Relaxed point defects in BaHf4N6 (Cmmm)

Each is one defect in a periodic cell, named by the atoms that it adds and removes. Nearby atoms may have rearranged, and its site needn't be the most stable one. Unless it was free, the lattice is the bulk crystal's, which may come from another functional.

One N vacancy (Ba6Hf24N35), relaxed in r2SCAN:
65
Lattice="10.9097 0 0 -5.4548 8.6802 5.7751 -10.9097 17.3604 23.1006" pbc="T T T"
Ba 0 0 0
Hf 3.528 0 0
Hf 7.382 0 0
N 2.785 1.428 1.405
N 8.125 1.428 1.405
Hf 3.443 2.894 2.886
N 5.455 2.906 2.884
Hf 7.467 2.894 2.886
N -2.73 4.346 4.356
N 2.73 4.346 4.356
Ba 0 5.646 5.775
Hf -3.475 5.794 5.775
Hf 3.475 5.794 5.775
N 5.455 5.805 5.775
N -2.67 7.253 7.18
N 2.67 7.253 7.18
N -5.455 8.68 8.642
Hf -3.43 8.68 8.655
Hf 3.43 8.68 8.655
N -2.73 10.125 10.122
N 2.73 10.125 10.122
Ba -5.455 8.68 11.55
Hf -1.971 8.68 11.55
N 0 8.68 11.55
Hf 1.971 8.68 11.55
N -5.455 11.575 11.55
Hf -3.474 11.561 11.55
Ba 0 11.587 11.55
Hf 3.474 11.561 11.55
N -2.73 10.125 12.979
N 2.73 10.125 12.979
N -8.185 13.026 12.969
N -2.725 13.026 12.969
Hf -2.012 11.574 14.439
N 0 11.586 14.441
Hf 2.012 11.574 14.439
Hf -7.467 14.466 14.437
N -5.455 14.454 14.435
Hf -3.443 14.466 14.437
N -2.73 13.015 15.906
N 2.73 13.015 15.906
N -8.185 15.915 15.897
N -2.725 15.915 15.897
Hf -8.929 14.479 17.325
Ba -5.455 14.454 17.325
Hf -1.981 14.479 17.325
N 0 14.465 17.325
N -8.185 15.915 18.754
N -2.725 15.915 18.754
N -10.91 17.36 20.234
Hf -8.885 17.36 20.22
Hf -2.025 17.36 20.22
N -8.125 18.788 21.696
N -2.785 18.788 21.696
N -10.91 20.236 23.101
Hf -8.93 20.247 23.101
Hf -1.98 20.247 23.101
Ba -5.455 20.395 23.101
N -8.185 21.695 24.52
N -2.725 21.695 24.52
Hf -12.922 23.146 25.989
N -10.91 23.134 25.991
Hf -8.898 23.146 25.989
N -13.58 24.613 27.471
N -8.239 24.613 27.471
